Relaxed point defects in Ca6HfO8 (Fm-3m)

Each is one defect in a periodic cell, named by the atoms that it adds and removes. Nearby atoms may have rearranged, and its site needn't be the most stable one. Unless it was free, the lattice is the bulk crystal's, which may come from another functional.

One interstitial O atom (Ca24Hf4O33, charge -2), relaxed in r2SCAN:
61
Lattice="0 9.5289 0 -9.5289 0 0 0 0 9.5289" pbc="T T T"
O -0.003 2.084 0.002
Ca -2.395 2.387 0.016
O -2.7 4.749 -0.001
Ca -7.14 7.132 0.015
Ca -2.407 7.122 0.032
O -7.44 9.524 0.002
Hf -0.007 9.516 0.007
O -4.966 4.567 1.901
O 0 0 2.089
O -2.31 7.216 2.31
O -2.395 2.345 2.394
O -7.169 2.356 2.368
Ca -4.777 2.378 2.379
Ca -0.018 2.386 2.394
Ca -7.157 4.748 2.374
O -7.18 7.129 2.393
Ca -0.032 7.122 2.405
Ca -7.14 9.508 2.394
Ca -2.409 9.494 2.407
Ca -2.548 4.769 2.547
Ca -4.754 6.972 2.551
O -4.779 0.002 2.7
O -0.001 4.749 2.702
O -3.937 5.583 3.936
Hf -4.783 0.048 4.783
O -2.698 0.001 4.779
O -6.908 0.068 4.765
O -4.776 2.141 4.775
Ca -7.128 2.4 4.76
Ca -2.379 2.376 4.775
O -9.459 2.615 4.766
Hf -9.477 4.741 4.785
O -7.384 4.752 4.773
O 0.001 6.826 4.777
Ca -2.552 6.973 4.754
Ca -7.154 7.15 4.775
O -1.902 4.566 4.965
O -4.96 7.622 4.958
O -4.767 0.068 6.907
O -9.457 4.761 6.909
Ca -7.146 0.003 7.144
Ca -9.523 2.382 7.144
Ca -4.76 2.4 7.127
Ca -7.126 4.766 7.126
Ca -0.016 7.133 7.138
Ca -2.395 9.508 7.139
O -7.153 2.372 7.153
O -2.368 2.357 7.168
Ca -2.376 4.748 7.155
O -2.396 7.13 7.179
O -7.168 7.159 7.166
Ca -4.777 7.15 7.152
O -4.774 4.752 7.384
O -0.004 9.524 7.44
O -2.091 -0.001 9.528
Ca -7.144 2.381 9.523
O -4.766 2.616 9.458
Hf -4.785 4.742 9.477
O -6.911 4.761 9.456
O -4.779 6.826 9.525
O -9.528 7.434 9.526

One interstitial O atom (Ca24Hf4O33, charge -1, atomic moments summing to 0.9 μB), loosely relaxed in r2SCAN:
61
Lattice="0 9.5289 0 -9.5289 0 0 0 0 9.5289" pbc="T T T"
O -0.018 2.088 0.014
Ca -2.426 2.336 0.011
Ca -7.157 2.379 0.004
O -2.709 4.759 0.019
Ca -7.155 7.145 0.012
Ca -2.428 7.187 0.018
O -0.017 7.439 0.012
Hf -0.012 9.525 0.01
O -4.999 4.737 1.94
O 0 0 2.095
Ca -7.237 4.76 2.333
Ca -2.328 4.752 2.322
Ca -0.013 2.34 2.424
O -7.164 2.376 2.385
O -2.384 2.372 2.38
O -7.158 7.141 2.394
O -2.366 7.167 2.366
Ca -0.017 7.185 2.427
Ca -7.099 9.522 2.367
Ca -2.421 9.518 2.424
Ca -4.769 2.507 2.461
Ca -4.752 6.953 2.518
O -4.77 0.011 2.695
O -0.019 4.761 2.711
O -3.871 4.957 3.901
O -6.883 0.01 4.765
Hf -4.77 0.017 4.769
O -2.697 0.016 4.767
O -4.812 2.089 4.806
Ca -7.153 2.375 4.768
Ca -2.473 2.517 4.766
O -9.513 2.661 4.778
Hf -9.474 4.761 4.809
O -7.403 4.763 4.761
O -9.526 6.852 4.779
Ca -2.536 6.933 4.752
Ca -7.163 7.16 4.773
O -4.839 7.497 4.835
O -1.934 4.733 5.012
O -4.767 0.01 6.881
O -9.448 4.764 6.915
Ca -7.153 0.002 7.15
Ca -7.125 4.767 7.126
Ca -0.014 7.147 7.145
Ca -2.368 9.521 7.09
O -7.152 2.37 7.152
Ca -4.769 2.375 7.151
O -2.387 2.375 7.164
Ca -0.005 2.38 7.15
Ca -2.33 4.759 7.243
O -2.398 7.14 7.16
O -7.156 7.162 7.155
Ca -4.775 7.16 7.163
O -4.762 4.764 7.405
O 0 9.527 7.444
O -4.782 2.662 9.513
O -6.914 4.762 9.453
Hf -4.808 4.761 9.476
O -4.783 6.853 9.528
O -7.445 9.527 9.527
O -2.098 9.528 9.526

One interstitial Hf atom (Ca24Hf5O32, charge +4), loosely relaxed in r2SCAN:
61
Lattice="0 9.5289 0 -9.5289 0 0 0 0 9.5289" pbc="T T T"
O -9.524 9.527 2.087
Ca -4.763 7.179 2.25
Ca -7.156 0.003 2.343
Ca -4.763 2.332 2.327
Ca -7.181 4.765 2.254
Ca -2.332 4.766 2.329
Ca 0 7.159 2.344
Ca -2.361 0.004 2.359
O -7.131 2.391 2.388
O -2.397 2.4 2.394
Ca 0 2.365 2.363
O -7.139 7.142 2.382
O -2.389 7.136 2.385
O -9.524 4.764 2.731
O -4.76 9.522 2.736
O -4.809 4.811 2.753
Hf -9.228 4.747 4.741
Hf -4.731 4.741 4.741
Hf -4.747 9.229 4.746
Ca -7.177 2.254 4.763
Ca -2.327 2.329 4.762
O -9.521 2.739 4.761
O -4.806 2.755 4.808
O -7.158 4.79 4.788
O -2.745 4.809 4.81
O -9.518 6.77 4.758
O -4.785 7.158 4.788
Ca -2.246 7.18 4.761
Ca -7.26 7.26 4.759
O -6.766 9.52 4.758
O -2.74 9.522 4.758
O -9.514 4.762 6.766
O -4.762 9.518 6.765
O -7.14 2.383 7.139
O -2.388 2.388 7.131
O -4.782 4.79 7.144
O -7.142 7.142 7.138
O -2.383 7.141 7.137
Ca -7.173 0.001 7.173
Ca -2.347 0.001 7.157
Ca -4.763 2.248 7.177
Ca 0 2.346 7.158
Ca -2.242 4.763 7.18
Ca -0.001 7.175 7.173
Ca -7.257 4.76 7.259
Ca -4.761 7.263 7.262
O -9.524 9.524 7.424
Hf -4.751 4.75 9.215
Hf -0.001 0 9.527
O -9.525 2.091 9.526
Ca -7.156 2.347 9.527
Ca -2.364 2.363 9.526
O -4.761 2.744 9.52
O -6.77 4.763 9.52
O -2.742 4.763 9.521
O -4.761 6.77 9.519
Ca -7.172 7.174 9.526
Ca -2.345 7.159 9.525
O -9.523 7.424 9.523
O -7.427 9.525 9.523
O -2.092 9.526 9.523

One interstitial Hf atom (Ca24Hf5O32, charge +3, atomic moments summing to 0.6 μB), loosely relaxed in r2SCAN:
61
Lattice="0 9.5289 0 -9.5289 0 0 0 0 9.5289" pbc="T T T"
Ca -2.361 2.363 0.008
O -4.761 2.719 0.031
O -2.718 4.763 0.03
O -9.527 0 2.087
Ca -4.773 2.354 2.347
Ca -7.197 4.763 2.254
Ca -2.351 4.775 2.347
Ca -4.76 7.2 2.254
Ca -7.159 -0.001 2.357
Ca -2.361 0.011 2.36
O -7.15 2.382 2.378
O -2.399 2.399 2.396
Ca -0.01 2.363 2.361
O -7.141 7.142 2.374
Ca -9.526 7.161 2.357
O -2.38 7.151 2.379
O -4.76 0.035 2.707
O -4.835 4.838 2.71
O -0.032 4.763 2.707
Hf -9.301 4.74 4.732
O -7.278 4.7 4.7
Hf -4.736 4.736 4.739
O -4.697 7.281 4.699
Hf -4.737 9.303 4.732
O -2.715 0.035 4.76
Ca -7.198 2.255 4.759
Ca -2.348 2.351 4.771
O -4.834 2.704 4.834
O -0.032 2.718 4.76
O -2.705 4.836 4.833
O -9.501 6.785 4.756
Ca -7.18 7.183 4.768
Ca -2.253 7.201 4.759
O -6.782 9.503 4.756
O -9.5 4.759 6.779
O -4.757 9.503 6.779
O -7.14 2.376 7.139
O -2.38 2.381 7.149
O -2.375 7.141 7.14
Ca -4.76 2.254 7.198
Ca -9.525 2.358 7.159
Ca -7.181 4.771 7.182
Ca -2.25 4.761 7.196
Ca -9.522 7.168 7.165
O -7.152 7.154 7.151
Ca -4.769 7.184 7.18
Ca -7.166 9.523 7.165
Ca -2.356 9.527 7.158
O -4.698 4.7 7.273
O -9.525 9.527 7.429
Hf -4.739 4.74 9.297
O -2.092 0 9.527
O -9.526 2.09 9.527
Ca -7.158 2.359 9.524
O -6.782 4.759 9.502
O -4.757 6.784 9.501
Ca -7.165 7.168 9.521
Ca -2.356 7.161 9.525
O -9.526 7.429 9.526
Hf -9.527 9.525 9.524
O -7.43 9.528 9.526

O in place of one Ca atom (Ca23Hf4O33, charge -2), loosely relaxed in r2SCAN:
60
Lattice="0 9.5289 0 -9.5289 0 0 0 0 9.5289" pbc="T T T"
Hf -9.504 0.007 0.016
O -2.084 0.005 0.012
Ca -7.245 2.397 0.049
Hf -4.757 4.742 0.018
O -2.65 4.758 0.002
Ca -7.135 7.148 0.011
Ca -2.362 7.15 0.011
Ca -2.235 2.398 0.073
O -9.492 9.334 2.028
O -4.782 4.776 2.078
Ca -7.248 0.044 2.401
Ca -2.245 0.065 2.405
O -1.353 2.312 2.385
O -7.088 2.375 2.381
Ca -4.917 2.38 2.385
O -2.822 2.406 2.385
Ca -7.251 4.707 2.361
Ca -2.238 4.696 2.359
Ca -9.511 7.14 2.383
O -7.12 7.14 2.382
Ca -4.752 7.141 2.383
O -2.374 7.14 2.382
O -9.498 4.939 2.734
O -4.777 9.51 2.687
Hf -4.756 0.013 4.748
Ca -2.236 2.35 4.693
Ca -7.248 2.356 4.714
O -4.781 2.073 4.78
Hf -9.499 4.747 4.75
O -2.079 4.746 4.753
O -7.403 4.765 4.77
O -9.517 6.886 4.808
Ca -7.136 7.135 4.753
Ca -2.363 7.133 4.753
O -4.747 7.427 4.773
O -6.854 9.511 4.775
O -2.652 9.524 4.766
O -9.494 2.733 4.948
O -9.518 4.803 6.89
O -4.745 9.516 6.863
Ca -9.511 2.375 7.148
O -7.12 2.377 7.146
Ca -4.751 2.377 7.147
O -2.373 2.377 7.148
Ca -7.135 4.748 7.141
Ca -2.363 4.746 7.138
Ca -9.513 7.141 7.146
O -7.115 7.141 7.147
Ca -4.751 7.142 7.147
O -2.384 7.141 7.146
Ca -7.135 0.005 7.152
Ca -2.361 0.007 7.158
O -4.745 4.767 7.432
O -9.515 9.478 7.402
O -9.492 2.02 9.345
O -4.779 2.682 9.515
O -6.855 4.772 9.516
O -4.745 6.857 9.521
O -9.518 7.396 9.484
O -7.406 9.518 9.522

O in place of one Ca atom (Ca23Hf4O33, charge -4), loosely relaxed in r2SCAN:
60
Lattice="0 9.5289 0 -9.5289 0 0 0 0 9.5289" pbc="T T T"
Hf -0.002 0.02 0.011
Ca -7.178 2.342 0.034
Ca -2.358 7.132 0.01
Ca -2.304 2.395 0.07
O -4.769 4.78 2.033
O -9.524 9.463 2.027
O -6.776 2.174 2.176
Ca -7.175 0.032 2.336
Ca -7.403 4.589 2.28
Ca -2.329 4.722 2.329
O -7.14 7.143 2.347
Ca -2.303 0.077 2.392
Ca -4.705 2.413 2.407
O -2.495 2.371 2.365
Ca -4.786 7.114 2.369
O -2.461 7.223 2.358
Ca -9.527 7.299 2.457
O -0.25 5.254 2.59
O -4.73 9.466 2.682
O -8.744 3.246 3.239
Hf -9.5 4.528 4.528
Ca -7.412 2.28 4.583
Ca -2.33 2.334 4.718
O -2.129 4.712 4.707
Ca -7.188 7.085 4.728
Ca -2.344 7.082 4.718
O -6.868 9.465 4.737
Hf -4.768 9.51 4.734
O -4.768 2.037 4.773
O -7.409 4.834 4.825
O -0.002 6.916 4.792
O -4.769 7.397 4.767
O -2.67 9.48 4.771
O -0.248 2.59 5.249
O -0.002 4.799 6.907
O -4.783 9.497 6.85
Ca -7.197 0.002 7.107
Ca -2.357 0.014 7.128
O -7.141 2.354 7.143
Ca -4.788 2.374 7.107
Ca -7.189 4.733 7.075
Ca -2.345 4.722 7.076
O -7.136 7.148 7.144
Ca -4.771 7.134 7.129
O -2.403 7.133 7.129
Ca -0.004 7.098 7.091
O -2.461 2.362 7.216
Ca -9.527 2.461 7.295
O -4.769 4.772 7.393
O -0.013 9.486 7.41
O -9.524 2.034 9.459
O -4.732 2.685 9.46
O -6.871 4.742 9.46
Hf -4.771 4.734 9.504
O -2.672 4.774 9.475
O -4.782 6.852 9.493
Ca -7.197 7.109 9.525
O -0.014 7.418 9.48
O -7.432 9.478 9.474
O -2.106 9.515 9.512

O in place of one Ca atom (Ca23Hf4O33, charge -1, atomic moments summing to 0.9 μB), loosely relaxed in r2SCAN:
60
Lattice="0 9.5289 0 -9.5289 0 0 0 0 9.5289" pbc="T T T"
O -2.094 0.017 0.014
Ca -7.227 2.394 0.047
Ca -2.238 2.419 0
Hf -4.757 4.739 0.014
O -2.645 4.763 0.006
Ca -7.144 7.146 0.009
O -7.435 9.521 0.017
O -0.026 9.368 2.048
O -4.745 4.764 2.092
Ca -7.242 0.057 2.41
O -1.248 2.305 2.401
O -7.035 2.376 2.382
Ca -4.868 2.377 2.38
O -2.662 2.387 2.378
Ca -7.247 4.695 2.352
Ca -2.311 4.804 2.37
Ca -9.507 7.14 2.386
O -7.144 7.143 2.382
Ca -4.786 7.139 2.383
O -2.389 7.14 2.383
Ca -2.319 9.476 2.391
O -0.022 4.916 2.718
O -4.748 9.52 2.676
Ca -7.228 2.363 4.718
O -2.095 4.738 4.746
O -7.434 4.766 4.747
Hf -4.758 0.009 4.757
O -4.737 2.075 4.767
Ca -2.233 2.333 4.761
Hf -9.522 4.737 4.781
O -9.527 6.872 4.792
Ca -7.143 7.139 4.757
Ca -2.373 7.139 4.776
O -4.753 7.429 4.766
O -6.853 9.522 4.769
O -2.648 9.52 4.756
O -9.488 2.725 4.954
O -9.527 4.81 6.888
O -4.749 9.518 6.857
Ca -9.491 2.38 7.147
O -7.113 2.377 7.147
Ca -4.756 2.378 7.144
O -2.367 2.375 7.147
Ca -7.137 4.746 7.139
Ca -2.372 4.752 7.134
Ca -9.517 7.141 7.147
O -7.126 7.142 7.147
Ca -4.763 7.142 7.146
O -2.389 7.141 7.147
Ca -7.136 0.008 7.154
Ca -2.373 0 7.156
O -4.748 4.767 7.44
O -9.526 9.475 7.406
O -9.49 2.033 9.341
Hf -9.522 0.02 9.507
O -4.736 2.673 9.522
O -6.851 4.763 9.523
O -4.752 6.848 9.526
Ca -2.373 7.146 9.52
O 0.001 7.415 9.508

O in place of one Ca atom (Ca23Hf4O33, charge -3, atomic moments summing to 0.9 μB), loosely relaxed in r2SCAN:
60
Lattice="0 9.5289 0 -9.5289 0 0 0 0 9.5289" pbc="T T T"
Hf 0 0.027 0.029
Ca -7.163 2.344 0.039
Ca -2.352 2.357 0.047
Ca -7.187 7.115 0.009
Ca -2.346 7.121 0.011
O -4.742 4.771 2.034
O -9.526 9.489 2.047
Ca -7.164 0.042 2.34
O -6.933 2.307 2.307
O -2.571 2.323 2.324
Ca -7.425 4.592 2.285
Ca -2.164 4.624 2.289
Ca -2.354 0.05 2.351
Ca -4.759 2.444 2.438
Ca -4.767 7.086 2.375
O -7.123 7.163 2.362
O -2.413 7.17 2.365
O -0.026 5.248 2.549
Ca 0 7.331 2.472
O -4.762 9.476 2.675
O -9.451 3.238 3.185
Ca -7.414 2.293 4.6
Ca -2.169 2.294 4.63
Hf -0.002 4.653 4.649
O -7.433 4.727 4.719
O -2.095 4.717 4.712
Ca -7.147 7.083 4.722
Ca -2.384 7.089 4.725
O -6.866 9.482 4.739
Hf -4.762 9.523 4.734
O -2.659 9.475 4.747
O -4.748 2.04 4.768
O -0.002 6.861 4.806
O -4.766 7.397 4.77
O -0.023 2.565 5.232
O -4.769 9.509 6.847
O -0.001 4.812 6.851
Ca -7.185 0.009 7.11
Ca -2.349 0.009 7.116
Ca -4.766 2.38 7.084
Ca -7.149 4.726 7.08
Ca -2.381 4.727 7.086
O -7.134 7.131 7.13
O -2.398 7.132 7.131
Ca -0.001 7.132 7.125
Ca -4.766 7.15 7.147
O -7.122 2.365 7.156
O -2.411 2.365 7.165
Ca -9.528 2.47 7.317
O -4.765 4.774 7.393
O -0.001 9.504 7.424
O -9.524 2.046 9.478
O -4.762 2.673 9.47
O -6.867 4.742 9.477
Hf -4.761 4.732 9.52
O -2.656 4.75 9.469
O -4.768 6.844 9.504
O -0.002 7.426 9.499
O -7.423 9.5 9.495
O -2.107 9.507 9.5

O in place of one Hf atom (Ca24Hf3O33, charge -2, atomic moments summing to 1.7 μB), loosely relaxed in r2SCAN:
60
Lattice="0 9.5289 0 -9.5289 0 0 0 0 9.5289" pbc="T T T"
O -9.528 0.004 1.271
O -4.768 4.765 2.079
Ca -7.107 0.001 2.283
Ca -4.765 2.381 2.339
Ca 0 2.427 2.283
Ca -7.154 4.766 2.338
Ca -2.383 4.76 2.338
Ca -4.767 7.149 2.336
Ca -0.001 7.102 2.279
Ca -2.43 9.526 2.279
O -7.15 2.38 2.36
O -2.381 2.376 2.358
O -2.381 7.146 2.359
O -7.151 7.151 2.359
O -0.003 4.763 2.649
O -4.769 0.001 2.65
O -0.005 0 2.712
O -6.843 0 4.712
O -2.688 0.001 4.708
O -4.768 2.093 4.731
Ca -7.184 2.35 4.744
Ca -2.354 2.351 4.742
O -0.004 2.688 4.712
O -7.43 4.764 4.733
O -2.092 4.765 4.731
O -0.002 6.842 4.709
Ca -7.182 7.179 4.743
Ca -2.35 7.182 4.744
O -4.767 7.432 4.73
Hf -9.525 4.765 4.754
Hf -4.766 9.526 4.758
O -4.763 0 6.816
O -0.003 4.768 6.812
O -0.002 0.001 7.018
O -7.14 2.386 7.119
Ca -4.764 2.351 7.145
O -2.389 2.388 7.116
Ca -7.181 4.764 7.147
Ca -2.354 4.763 7.143
O -7.137 7.139 7.116
O -2.387 7.138 7.117
Ca -4.762 7.176 7.142
Ca 0 2.287 7.153
Ca -9.525 7.241 7.159
Ca -7.245 9.525 7.154
Ca -2.29 9.526 7.157
O -4.766 4.764 7.415
O -7.009 -0.001 9.518
O -2.52 0.003 9.514
Ca -7.199 2.333 9.499
Ca -2.337 2.335 9.496
O -0.003 2.518 9.517
O -4.766 2.683 9.51
O -6.843 4.764 9.511
Hf -4.764 4.763 9.496
O -2.685 4.764 9.509
O -4.767 6.843 9.508
O -0.002 7.006 9.514
Ca -7.2 7.192 9.496
Ca -2.333 7.198 9.498

O in place of one Hf atom (Ca24Hf3O33, charge -4), loosely relaxed in r2SCAN:
60
Lattice="0 9.5289 0 -9.5289 0 0 0 0 9.5289" pbc="T T T"
O -6.992 0.054 0.002
Ca -7.239 2.326 0
Ca -2.305 2.324 0
O -0.007 2.527 0
O -4.754 2.717 0.001
O -6.826 4.763 0
Hf -4.769 4.779 0
O -2.698 4.807 0.001
O -9.313 6.327 0.004
O -4.785 6.873 0.001
Ca -7.183 7.296 0
O -4.771 4.795 2.1
Ca -7.242 0.035 2.3
Ca -2.293 0.027 2.294
Ca -0.004 2.325 2.299
Ca -4.768 2.361 2.337
Ca -7.219 4.794 2.314
Ca -2.34 4.785 2.336
Ca 0.001 7.26 2.289
O -7.138 2.425 2.395
O -2.397 2.417 2.394
O -7.141 7.171 2.388
Ca -4.772 7.205 2.368
O -2.389 7.157 2.38
O -0.003 0.038 2.52
O -4.767 0.019 2.69
O -0.013 4.787 2.698
O -6.84 0.03 4.765
Hf -4.767 0.029 4.764
O -2.692 0.022 4.765
O -4.765 2.125 4.764
Ca -7.192 2.377 4.765
Ca -2.341 2.363 4.765
O -0.004 2.72 4.767
O -7.433 4.802 4.765
O -2.107 4.796 4.765
Hf -0.002 4.786 4.764
O -0.008 6.872 4.765
Ca -7.206 7.224 4.764
Ca -2.335 7.219 4.763
O -4.77 7.447 4.766
O -4.767 0.018 6.838
O -0.014 4.787 6.832
O -0.002 0.036 7.006
O -7.138 2.423 7.135
O -2.397 2.415 7.135
O -7.141 7.169 7.14
O -2.389 7.155 7.146
Ca -7.242 0.033 7.231
Ca -2.292 0.024 7.234
Ca -0.003 2.321 7.23
Ca -4.768 2.36 7.194
Ca -7.22 4.792 7.217
Ca -2.341 4.782 7.194
Ca -4.771 7.204 7.162
Ca -9.527 7.258 7.238
O -4.77 4.795 7.43
O -2.558 0.043 9.528
Ca -2.4 7.284 9.527
O -0.119 7.812 9.527

O in place of one Hf atom (Ca24Hf3O33, charge -6), loosely relaxed in r2SCAN:
60
Lattice="0 9.5289 0 -9.5289 0 0 0 0 9.5289" pbc="T T T"
O -4.741 2.678 0.022
Ca -2.152 7.624 0.041
O -4.825 6.818 0.099
O -1.19 0 0.933
Ca -0.057 1.86 2.102
O -4.735 4.738 2.09
Ca -2.187 4.744 2.183
Ca -0.017 7.509 2.228
O -7.119 2.389 2.33
Ca -4.748 2.41 2.345
Ca -7.265 4.758 2.272
Ca -7.038 9.515 2.251
O -2.409 2.361 2.409
O -7.103 7.119 2.365
Ca -4.753 7.087 2.376
O -2.41 7.126 2.442
Ca -2.411 9.489 2.605
O -4.723 0.004 2.651
O -9.503 4.846 2.668
O -9.074 9.483 3.049
O -6.811 0.012 4.733
Hf -4.798 0.015 4.748
O -4.75 2.125 4.713
Ca -7.281 2.274 4.688
Hf -9.508 4.778 4.721
O -7.414 4.767 4.702
Ca -7.245 7.274 4.726
O -4.756 7.463 4.744
O -2.698 0.002 4.807
Ca -2.357 2.451 4.751
O -0.028 2.709 4.764
O -2.085 4.755 4.75
O -0.022 6.84 4.803
Ca -2.396 7.053 4.78
O -4.939 0.109 6.725
O -9.45 4.772 6.819
O -9.454 0.012 7.023
Ca -2.134 0 6.953
O -7.106 2.42 7.091
O -2.336 2.385 7.1
Ca -7.038 4.8 7.091
O -2.299 7.117 7.087
O -7.075 7.17 7.126
Ca -7.233 0.023 7.217
Ca -4.699 2.29 7.238
Ca -9.497 2.368 7.214
Ca -9.473 7.184 7.225
Ca -2.269 4.773 7.302
O -4.679 4.734 7.433
Ca -4.59 7.578 7.521
O -3.276 9.334 8.765
O -9.489 2.507 9.441
O -7.034 0.002 9.496
Ca -2.28 1.715 9.512
Ca -7.212 2.329 9.49
O -6.809 4.744 9.472
Hf -4.707 4.761 9.504
O -2.667 4.864 9.521
O -9.442 6.986 9.48
Ca -7.212 7.2 9.513

O in place of one Hf atom (Ca24Hf3O33, charge -1, atomic moments summing to 2.5 μB), loosely relaxed in r2SCAN:
60
Lattice="0 9.5289 0 -9.5289 0 0 0 0 9.5289" pbc="T T T"
O -9.525 9.514 1.255
O -4.766 4.764 2.079
Ca -7.12 0 2.334
Ca -2.416 0 2.331
Ca -0.002 2.416 2.327
Ca -0.002 7.115 2.332
O -7.156 2.374 2.353
Ca -4.766 2.38 2.355
O -2.376 2.375 2.352
Ca -7.151 4.765 2.355
Ca -2.381 4.764 2.355
Ca -4.767 7.148 2.354
O -7.154 7.154 2.353
O -2.378 7.153 2.353
O -4.767 0 2.645
O -0.001 4.765 2.648
O -0.002 9.528 2.679
O -6.845 0 4.713
O -2.688 0 4.711
O -4.766 2.096 4.735
Ca -7.171 2.36 4.742
Ca -2.361 2.36 4.741
O -0.002 2.688 4.713
O -7.432 4.764 4.737
O -2.097 4.765 4.736
O -0.001 6.844 4.716
Ca -7.171 7.168 4.742
Ca -2.36 7.17 4.742
O -4.766 7.431 4.736
Hf 0 4.766 4.753
Hf -4.766 9.528 4.752
O -4.765 -0.001 6.815
O -0.001 4.765 6.818
O 0 9.528 7.019
Ca -2.28 -0.001 7.11
Ca -0.003 2.281 7.12
O -7.14 2.389 7.118
Ca -4.767 2.36 7.134
O -2.394 2.389 7.116
Ca -7.169 4.763 7.134
Ca -2.361 4.764 7.134
O -7.14 7.137 7.118
O -2.391 7.138 7.118
Ca -4.765 7.168 7.133
Ca -0.001 7.246 7.117
Ca -7.251 9.527 7.109
O -4.765 4.765 7.414
O -7.046 -0.001 9.514
O -2.485 0.001 9.512
Ca -7.169 2.372 9.492
Ca -2.364 2.372 9.491
O -0.002 2.488 9.518
O -4.767 2.681 9.513
O -6.85 4.764 9.513
Hf -4.766 4.765 9.5
O -2.683 4.765 9.512
O -4.765 6.849 9.512
O 0 7.036 9.519
Ca -7.165 7.156 9.492
Ca -2.365 7.159 9.491

O in place of one Hf atom (Ca24Hf3O33, charge -3, atomic moments summing to 0.8 μB), loosely relaxed in r2SCAN:
60
Lattice="0 9.5289 0 -9.5289 0 0 0 0 9.5289" pbc="T T T"
O -9.526 0.003 1.568
O -4.766 4.765 2.061
Ca -7.162 0.009 2.264
Ca -9.523 2.372 2.263
Ca -4.763 2.362 2.314
Ca -7.168 4.768 2.316
Ca -2.363 4.762 2.313
Ca -4.768 7.169 2.312
Ca -0.01 7.158 2.257
Ca -2.374 9.52 2.257
O -7.146 2.385 2.355
O -2.376 2.375 2.352
O -2.386 7.144 2.354
O -7.155 7.155 2.353
O -4.768 0.001 2.638
O -0.001 4.763 2.636
O -0.007 0.001 3.04
O -6.839 0.001 4.716
Hf -4.767 0 4.734
O -2.695 0.001 4.714
O -4.765 2.098 4.718
Ca -7.188 2.342 4.733
Ca -2.342 2.341 4.733
O -0.001 2.693 4.716
Hf -9.528 4.765 4.733
O -7.43 4.766 4.72
O -2.097 4.764 4.719
O -0.001 6.836 4.715
Ca -7.19 7.188 4.733
Ca -2.342 7.188 4.732
O -4.767 7.431 4.719
O -4.766 -0.001 6.794
O -0.002 4.764 6.794
O -0.001 0 7.007
Ca -4.763 2.343 7.144
O -7.137 2.391 7.102
O -2.389 2.388 7.103
Ca -7.187 4.765 7.146
Ca -2.346 4.761 7.143
O -7.14 7.139 7.104
O -2.392 7.134 7.1
Ca -4.765 7.184 7.144
Ca -7.234 0 7.171
Ca -9.527 2.294 7.17
Ca -0.002 7.231 7.175
Ca -2.299 9.524 7.174
O -4.766 4.763 7.396
O -6.995 0.011 9.492
Ca -7.21 2.319 9.488
Ca -2.312 2.304 9.49
O -9.519 2.533 9.49
O -4.761 2.686 9.497
O -6.842 4.768 9.498
Hf -4.765 4.764 9.482
O -2.688 4.757 9.496
O -4.772 6.839 9.496
O -0.012 6.986 9.489
Ca -7.227 7.22 9.49
Ca -2.318 7.212 9.486
O -2.54 9.519 9.487

O in place of one Hf atom (Ca24Hf3O33, charge -5, atomic moments summing to 0.9 μB), loosely relaxed in r2SCAN:
60
Lattice="0 9.5289 0 -9.5289 0 0 0 0 9.5289" pbc="T T T"
Hf -4.699 4.763 0.001
O -2.65 4.751 0.001
O -4.743 6.83 0.042
O -4.756 2.702 0.053
O -1.619 0.012 0.423
O -4.715 4.771 2.121
Ca -7.171 0.004 2.284
Ca -9.505 2.266 2.272
Ca -4.721 2.356 2.341
Ca -7.156 4.768 2.321
Ca -2.253 4.766 2.254
Ca -4.722 7.177 2.341
Ca -9.505 7.261 2.264
O -7.101 2.407 2.388
O -2.362 2.401 2.425
O -7.101 7.129 2.384
O -2.363 7.131 2.42
Ca -2.168 0.002 2.536
O -4.701 0 2.654
O -9.477 4.764 2.689
O -9.398 9.527 2.683
O -4.738 2.098 4.745
O -7.382 4.761 4.745
O -4.74 7.416 4.742
O -6.822 9.525 4.674
Hf -4.764 9.525 4.722
O -2.671 0.001 4.809
Ca -7.159 2.322 4.761
Ca -2.363 2.433 4.777
O -9.508 2.699 4.769
Hf -9.484 4.765 4.762
O -2.06 4.767 4.764
O -9.511 6.83 4.768
Ca -2.357 7.103 4.774
Ca -7.171 7.201 4.758
O -4.936 9.505 6.717
O -9.449 4.761 6.834
Ca -2.129 -0.001 7.048
O -9.437 9.525 6.985
O -7.068 2.389 7.135
O -2.313 2.404 7.109
O -7.076 7.122 7.132
O -2.32 7.127 7.113
Ca -9.468 2.337 7.246
Ca -7.058 4.756 7.153
Ca -9.472 7.181 7.247
Ca -7.22 9.52 7.222
Ca -2.28 4.761 7.261
Ca -4.681 7.328 7.297
Ca -4.665 2.13 7.35
O -4.686 4.773 7.449
O -3.476 0.04 8.797
O -7.039 0.003 9.511
Ca -2.29 2.09 9.525
Ca -7.199 2.321 9.526
O -9.475 2.554 9.52
O -6.781 4.771 9.512
O -9.484 6.985 9.519
Ca -7.2 7.213 9.523
Ca -2.308 7.477 9.52
